Relaxed structures from a DFT study of Rh(acac)(CO)2 adsorbed on Rh(111) precovered with 10.2 O per nm²

They can include metastable forms and reference structures, such as a clean host or a free molecule. Learned potentials proposed many of the starting structures, and made any amorphous part.

A slab (C7H7O20Rh101), relaxed in rev-vdW-DF2 with the first 50 atoms held:
135
Lattice="13.4753 0 0 -6.7377 11.67 0 0 0 25" pbc="T T F"
Rh 0 1.556 6
Rh 2.695 1.556 6
Rh 5.39 1.556 6
Rh 8.085 1.556 6
Rh 10.78 1.556 6
Rh -1.347 3.89 6
Rh 1.348 3.89 6
Rh 4.043 3.89 6
Rh 6.738 3.89 6
Rh 9.433 3.89 6
Rh -2.695 6.224 6
Rh 0 6.224 6
Rh 2.695 6.224 6
Rh 5.39 6.224 6
Rh 8.085 6.224 6
Rh -4.043 8.558 6
Rh -1.347 8.558 6
Rh 1.348 8.558 6
Rh 4.043 8.558 6
Rh 6.738 8.558 6
Rh -5.39 10.892 6
Rh -2.695 10.892 6
Rh 0 10.892 6
Rh 2.695 10.892 6
Rh 5.39 10.892 6
Rh 1.348 0.778 8.2
Rh 4.043 0.778 8.2
Rh 6.738 0.778 8.2
Rh 9.433 0.778 8.2
Rh 12.128 0.778 8.2
Rh 0 3.112 8.2
Rh 2.695 3.112 8.2
Rh 5.39 3.112 8.2
Rh 8.085 3.112 8.2
Rh 10.78 3.112 8.2
Rh -1.347 5.446 8.2
Rh 1.348 5.446 8.2
Rh 4.043 5.446 8.2
Rh 6.738 5.446 8.2
Rh 9.433 5.446 8.2
Rh -2.695 7.78 8.2
Rh 0 7.78 8.2
Rh 2.695 7.78 8.2
Rh 5.39 7.78 8.2
Rh 8.085 7.78 8.2
Rh -4.043 10.114 8.2
Rh -1.347 10.114 8.2
Rh 1.348 10.114 8.2
Rh 4.043 10.114 8.2
Rh 6.738 10.114 8.2
Rh 8.094 0.009 10.337
Rh 5.379 4.674 10.342
Rh 4.039 6.988 10.327
Rh -0.001 0.011 10.354
Rh -1.345 2.339 10.394
Rh 1.348 2.333 10.398
Rh 4.037 2.345 10.419
Rh 6.727 2.348 10.393
Rh 9.431 2.326 10.352
Rh 0.005 4.682 10.364
Rh 2.688 4.668 10.361
Rh 8.086 4.669 10.351
Rh 10.775 4.656 10.394
Rh -4.034 7.001 10.355
Rh -1.352 7.012 10.353
Rh 1.352 6.998 10.424
Rh 6.733 6.99 10.414
Rh -5.372 9.338 10.376
Rh -2.685 9.342 10.376
Rh 2.692 9.323 10.354
Rh 5.389 9.34 10.355
Rh -0.002 9.351 10.371
Rh -4.053 11.663 10.363
Rh -1.343 11.666 10.366
Rh 4.054 11.665 10.387
Rh 4.033 8.531 12.517
Rh 6.743 8.556 12.523
Rh 2.728 10.856 12.534
Rh 2.713 1.549 12.631
Rh 10.723 1.541 12.596
Rh 5.409 1.569 12.641
Rh 8.098 1.578 12.637
Rh 9.448 3.839 12.625
Rh -1.359 3.929 12.625
Rh 1.359 3.914 12.607
Rh 6.688 3.894 12.6
Rh -2.745 6.213 12.627
Rh 8.046 6.278 12.622
Rh 1.369 8.57 12.643
Rh 5.326 10.801 12.649
Rh -2.684 10.902 12.632
Rh 4.022 3.879 12.666
Rh -0.026 6.273 12.676
Rh 2.677 6.257 12.718
Rh 5.41 6.292 12.748
Rh -4.03 8.584 12.657
Rh -1.33 8.621 12.673
Rh -5.422 10.842 12.652
Rh 0.052 10.921 12.685
Rh -0.045 1.542 12.783
O 8.086 4.676 13.786
O 1.396 0.738 13.861
O 11.972 0.688 13.868
O 4.059 0.807 13.879
O 6.764 0.847 13.891
O 9.465 2.297 13.914
O -0.002 3.189 13.865
O 2.643 4.645 13.896
O 5.388 4.63 13.883
O -1.417 5.468 13.88
O 9.38 7.039 13.873
O 4.028 7.179 13.916
O 0.026 7.812 13.896
O -2.695 9.394 13.895
O 6.699 9.961 13.934
O 1.49 10.146 13.868
H 7.295 5.744 16.015
H -2.509 11.193 16.076
O 3.594 9.63 16.303
C 4.719 9.855 16.288
Rh 6.557 10.2 16.292
H 9.039 5.722 16.44
O 6.935 8.208 16.375
C 12.968 0.368 16.46
C 8.093 7.667 16.534
O -4.944 10.608 16.467
C -4.162 8.354 16.622
H -1.834 9.615 16.613
C -3.996 9.745 16.597
O -0.654 1.486 16.665
C 8.066 6.172 16.669
H -3.261 7.749 16.716
C -2.632 10.35 16.77
H 7.795 5.918 17.708
H -2.55 10.753 17.793

A slab (C7H7O20Rh101), relaxed in rev-vdW-DF2 with the first 50 atoms held:
135
Lattice="13.4753 0 0 -6.7377 11.67 0 0 0 25" pbc="T T F"
Rh 0 1.556 6
Rh 2.695 1.556 6
Rh 5.39 1.556 6
Rh 8.085 1.556 6
Rh 10.78 1.556 6
Rh -1.347 3.89 6
Rh 1.348 3.89 6
Rh 4.043 3.89 6
Rh 6.738 3.89 6
Rh 9.433 3.89 6
Rh -2.695 6.224 6
Rh 0 6.224 6
Rh 2.695 6.224 6
Rh 5.39 6.224 6
Rh 8.085 6.224 6
Rh -4.043 8.558 6
Rh -1.347 8.558 6
Rh 1.348 8.558 6
Rh 4.043 8.558 6
Rh 6.738 8.558 6
Rh -5.39 10.892 6
Rh -2.695 10.892 6
Rh 0 10.892 6
Rh 2.695 10.892 6
Rh 5.39 10.892 6
Rh 1.348 0.778 8.2
Rh 4.043 0.778 8.2
Rh 6.738 0.778 8.2
Rh 9.433 0.778 8.2
Rh 12.128 0.778 8.2
Rh 0 3.112 8.2
Rh 2.695 3.112 8.2
Rh 5.39 3.112 8.2
Rh 8.085 3.112 8.2
Rh 10.78 3.112 8.2
Rh -1.347 5.446 8.2
Rh 1.348 5.446 8.2
Rh 4.043 5.446 8.2
Rh 6.738 5.446 8.2
Rh 9.433 5.446 8.2
Rh -2.695 7.78 8.2
Rh 0 7.78 8.2
Rh 2.695 7.78 8.2
Rh 5.39 7.78 8.2
Rh 8.085 7.78 8.2
Rh -4.043 10.114 8.2
Rh -1.347 10.114 8.2
Rh 1.348 10.114 8.2
Rh 4.043 10.114 8.2
Rh 6.738 10.114 8.2
Rh 8.087 0.007 10.339
Rh 5.381 4.679 10.345
Rh 4.039 7.004 10.326
Rh -0.007 0.011 10.351
Rh 10.779 -0.001 10.381
Rh -1.35 2.336 10.394
Rh 1.35 2.336 10.402
Rh 4.036 2.328 10.398
Rh 6.734 2.329 10.367
Rh 9.429 2.336 10.357
Rh 0.011 4.678 10.367
Rh 2.695 4.66 10.366
Rh 8.079 4.665 10.385
Rh 10.778 4.655 10.363
Rh -4.033 7.006 10.37
Rh -1.358 7.009 10.373
Rh 1.357 6.996 10.414
Rh 6.742 7.008 10.375
Rh -5.381 9.344 10.36
Rh -2.696 9.341 10.376
Rh -0.014 9.345 10.379
Rh 2.695 9.318 10.355
Rh 5.39 9.343 10.39
Rh -4.046 11.659 10.366
Rh -1.352 11.667 10.412
Rh 6.681 3.956 12.539
Rh 2.725 10.841 12.53
Rh 2.708 1.532 12.62
Rh 8.108 1.585 12.642
Rh 10.696 1.567 12.616
Rh 9.381 3.838 12.633
Rh -1.345 3.908 12.625
Rh 1.394 3.925 12.632
Rh 4.021 3.904 12.649
Rh -2.745 6.204 12.626
Rh 5.392 6.248 12.555
Rh 8.028 6.186 12.633
Rh 0.001 6.27 12.64
Rh 1.364 8.549 12.634
Rh 4.042 8.542 12.591
Rh 6.738 8.536 12.584
Rh -5.417 10.868 12.642
Rh 2.711 6.246 12.708
Rh -4.016 8.559 12.671
Rh -1.387 8.588 12.686
Rh -2.69 10.833 12.668
Rh 0.052 10.901 12.664
Rh 5.299 10.866 12.652
Rh -0.051 1.554 12.796
Rh 5.422 1.589 12.804
O -1.367 5.474 13.839
O 8.055 7.754 13.848
O 6.662 10.054 13.828
O 4.006 0.725 13.887
O 1.393 0.753 13.862
O 6.831 0.771 13.904
O 11.958 0.753 13.889
O 9.43 2.339 13.943
O 0.019 3.2 13.867
O 5.447 3.279 13.904
O 2.689 4.668 13.924
O 9.363 5.39 13.862
O 4.156 7.047 13.868
O 0.011 7.806 13.874
O 1.48 10.119 13.86
O -2.719 9.324 13.981
H 7.184 6.05 15.984
C 3.071 8.557 16.048
O 2.179 7.837 16.128
Rh 4.535 9.703 16.102
C 3.379 11.161 16.121
O 9.411 0.393 16.208
O 5.769 8.101 16.255
H 1.167 0.984 16.453
H 8.746 6.8 16.456
C 7.033 8.127 16.492
O 6.092 10.946 16.49
C 7.808 9.287 16.646
H -4.193 11.513 16.612
C 7.668 6.774 16.653
C 7.319 10.603 16.661
H -4.596 9.153 16.794
C 1.523 0.071 16.944
H 7.507 6.429 17.688
H 1.547 0.254 18.031

A slab (C7H7O20Rh101), relaxed in rev-vdW-DF2 with the first 50 atoms held:
135
Lattice="13.4753 0 0 -6.7377 11.67 0 0 0 25" pbc="T T F"
Rh 0 1.556 6
Rh 2.695 1.556 6
Rh 5.39 1.556 6
Rh 8.085 1.556 6
Rh 10.78 1.556 6
Rh -1.347 3.89 6
Rh 1.348 3.89 6
Rh 4.043 3.89 6
Rh 6.738 3.89 6
Rh 9.433 3.89 6
Rh -2.695 6.224 6
Rh 0 6.224 6
Rh 2.695 6.224 6
Rh 5.39 6.224 6
Rh 8.085 6.224 6
Rh -4.043 8.558 6
Rh -1.347 8.558 6
Rh 1.348 8.558 6
Rh 4.043 8.558 6
Rh 6.738 8.558 6
Rh -5.39 10.892 6
Rh -2.695 10.892 6
Rh 0 10.892 6
Rh 2.695 10.892 6
Rh 5.39 10.892 6
Rh 1.348 0.778 8.2
Rh 4.043 0.778 8.2
Rh 6.738 0.778 8.2
Rh 9.433 0.778 8.2
Rh 12.128 0.778 8.2
Rh 0 3.112 8.2
Rh 2.695 3.112 8.2
Rh 5.39 3.112 8.2
Rh 8.085 3.112 8.2
Rh 10.78 3.112 8.2
Rh -1.347 5.446 8.2
Rh 1.348 5.446 8.2
Rh 4.043 5.446 8.2
Rh 6.738 5.446 8.2
Rh 9.433 5.446 8.2
Rh -2.695 7.78 8.2
Rh 0 7.78 8.2
Rh 2.695 7.78 8.2
Rh 5.39 7.78 8.2
Rh 8.085 7.78 8.2
Rh -4.043 10.114 8.2
Rh -1.347 10.114 8.2
Rh 1.348 10.114 8.2
Rh 4.043 10.114 8.2
Rh 6.738 10.114 8.2
Rh 8.088 0.013 10.338
Rh 2.683 4.666 10.346
Rh 5.373 4.664 10.347
Rh 4.05 6.998 10.349
Rh 13.466 0.008 10.352
Rh 1.343 2.331 10.398
Rh 4.035 2.325 10.385
Rh 6.733 2.34 10.387
Rh 9.431 2.338 10.357
Rh 12.124 2.337 10.396
Rh -2.691 4.661 10.366
Rh 0.01 4.681 10.365
Rh 8.09 4.67 10.365
Rh -4.04 7.009 10.4
Rh -1.357 7.015 10.374
Rh 1.359 6.999 10.412
Rh 6.744 7.006 10.383
Rh -5.381 9.342 10.363
Rh -2.695 9.338 10.375
Rh -0.008 9.347 10.378
Rh 2.699 9.321 10.359
Rh 5.391 9.335 10.39
Rh -4.047 11.658 10.363
Rh -1.345 11.66 10.38
Rh 4.043 11.668 10.38
Rh 6.652 3.9 12.543
Rh 2.719 10.857 12.533
Rh 2.719 1.541 12.604
Rh 8.082 1.636 12.645
Rh 10.691 1.557 12.615
Rh 9.442 3.839 12.638
Rh -1.329 3.908 12.622
Rh 1.383 3.928 12.637
Rh 4.017 3.874 12.554
Rh -2.707 6.227 12.618
Rh 5.363 6.229 12.645
Rh 0.028 6.295 12.64
Rh 4.041 8.531 12.568
Rh 6.741 8.548 12.594
Rh 1.368 8.583 12.636
Rh -5.416 10.871 12.644
Rh 5.397 1.614 12.656
Rh 2.694 6.216 12.714
Rh -3.98 8.592 12.661
Rh -1.369 8.617 12.69
Rh -2.679 10.88 12.679
Rh 0.051 10.943 12.678
Rh 5.293 10.862 12.653
Rh -0.046 1.552 12.804
Rh 8.061 6.169 12.77
O -1.33 5.484 13.829
O 8.104 7.836 13.849
O 6.658 10.067 13.836
O 11.957 0.749 13.888
O 1.412 0.758 13.855
O 4.058 0.816 13.878
O 6.758 0.864 13.885
O 9.427 2.33 13.944
O 0.019 3.197 13.875
O 2.776 4.587 13.904
O 6.619 5.318 13.896
O 9.482 5.379 13.879
O 4.052 7.097 13.893
O 0.024 7.827 13.879
O 1.478 10.154 13.871
O -2.697 9.365 13.981
H 7.282 6.165 16.103
C 3.136 8.638 16.105
Rh 4.593 9.793 16.144
O 9.429 0.451 16.238
O 2.237 7.927 16.189
C 3.415 11.233 16.156
O 5.85 8.209 16.309
H 2.568 0.028 16.517
H 1.159 1.141 16.475
H 8.846 6.957 16.499
C 7.116 8.258 16.535
O 6.137 11.064 16.497
C 7.773 6.921 16.727
C 7.877 9.432 16.656
C -6.105 10.741 16.658
H -4.524 9.314 16.797
C 1.564 0.224 16.917
H 7.653 6.617 17.78
H 1.653 0.375 18.005

A slab (C7H7O20Rh101), relaxed in rev-vdW-DF2 with the first 50 atoms held:
135
Lattice="13.4753 0 0 -6.7377 11.67 0 0 0 25" pbc="T T F"
Rh 0 1.556 6
Rh 2.695 1.556 6
Rh 5.39 1.556 6
Rh 8.085 1.556 6
Rh 10.78 1.556 6
Rh -1.347 3.89 6
Rh 1.348 3.89 6
Rh 4.043 3.89 6
Rh 6.738 3.89 6
Rh 9.433 3.89 6
Rh -2.695 6.224 6
Rh 0 6.224 6
Rh 2.695 6.224 6
Rh 5.39 6.224 6
Rh 8.085 6.224 6
Rh -4.043 8.558 6
Rh -1.347 8.558 6
Rh 1.348 8.558 6
Rh 4.043 8.558 6
Rh 6.738 8.558 6
Rh -5.39 10.892 6
Rh -2.695 10.892 6
Rh 0 10.892 6
Rh 2.695 10.892 6
Rh 5.39 10.892 6
Rh 1.348 0.778 8.2
Rh 4.043 0.778 8.2
Rh 6.738 0.778 8.2
Rh 9.433 0.778 8.2
Rh 12.128 0.778 8.2
Rh 0 3.112 8.2
Rh 2.695 3.112 8.2
Rh 5.39 3.112 8.2
Rh 8.085 3.112 8.2
Rh 10.78 3.112 8.2
Rh -1.347 5.446 8.2
Rh 1.348 5.446 8.2
Rh 4.043 5.446 8.2
Rh 6.738 5.446 8.2
Rh 9.433 5.446 8.2
Rh -2.695 7.78 8.2
Rh 0 7.78 8.2
Rh 2.695 7.78 8.2
Rh 5.39 7.78 8.2
Rh 8.085 7.78 8.2
Rh -4.043 10.114 8.2
Rh -1.347 10.114 8.2
Rh 1.348 10.114 8.2
Rh 4.043 10.114 8.2
Rh 6.738 10.114 8.2
Rh 8.091 0.014 10.35
Rh 2.685 4.67 10.348
Rh 5.376 4.667 10.349
Rh 4.051 6.993 10.332
Rh 13.465 0.013 10.36
Rh 1.355 2.337 10.365
Rh 4.042 2.328 10.388
Rh 6.733 2.342 10.386
Rh 9.425 2.34 10.363
Rh 12.116 2.329 10.405
Rh -2.687 4.661 10.361
Rh 0.011 4.681 10.365
Rh 8.091 4.672 10.366
Rh -4.038 7.008 10.403
Rh -1.357 7.014 10.376
Rh 1.359 7.001 10.413
Rh 6.75 7.008 10.396
Rh -5.379 9.344 10.364
Rh -2.693 9.336 10.376
Rh -0.008 9.347 10.376
Rh 2.692 9.327 10.373
Rh 5.398 9.332 10.379
Rh -4.044 11.656 10.369
Rh -1.342 11.661 10.382
Rh 4.043 11.665 10.363
Rh 6.653 3.905 12.549
Rh 4.045 8.517 12.511
Rh -0.014 1.579 12.624
Rh 2.721 1.55 12.612
Rh 8.079 1.665 12.643
Rh -1.315 3.873 12.623
Rh 4.018 3.879 12.557
Rh 9.453 3.866 12.615
Rh -2.702 6.223 12.627
Rh 5.361 6.238 12.649
Rh 0.021 6.277 12.637
Rh 1.351 8.578 12.631
Rh 6.736 8.57 12.611
Rh -5.413 10.874 12.627
Rh 2.746 10.856 12.614
Rh 5.362 10.88 12.617
Rh 5.394 1.614 12.658
Rh 10.767 1.556 12.652
Rh 1.37 3.923 12.674
Rh 2.687 6.22 12.711
Rh -3.986 8.597 12.66
Rh -1.37 8.608 12.69
Rh -2.675 10.886 12.677
Rh 0.057 10.948 12.68
Rh 8.056 6.179 12.788
O 1.347 0.772 13.818
O -1.327 5.451 13.827
O 4.05 0.819 13.881
O 6.762 0.87 13.887
O 9.457 2.371 13.914
O -0.006 3.104 13.879
O 2.78 4.597 13.908
O 6.611 5.322 13.902
O 9.482 5.389 13.884
O 4.039 7.137 13.884
O 0.021 7.804 13.886
O 8.096 7.85 13.86
O 1.426 10.119 13.886
O 6.682 10.101 13.927
O 4.078 11.663 13.873
O -2.692 9.369 13.972
H 9.908 0.818 16.209
H 4.903 6.027 16.18
H 1.973 11.147 16.199
Rh 6.949 10.063 16.343
O 5.964 8.292 16.412
C -4.911 9.119 16.432
H 3.207 6.558 16.454
C 4.69 8.136 16.51
H 2.69 8.88 16.499
C 3.74 9.169 16.48
C 4.022 10.543 16.522
O 5.199 11.067 16.518
C 1.139 0.006 16.558
O -3.947 8.519 16.585
C 4.254 6.716 16.736
C 2.894 11.527 16.66
O 1.688 0.983 16.799
H 9.437 0.027 17.731
H 4.365 6.487 17.809
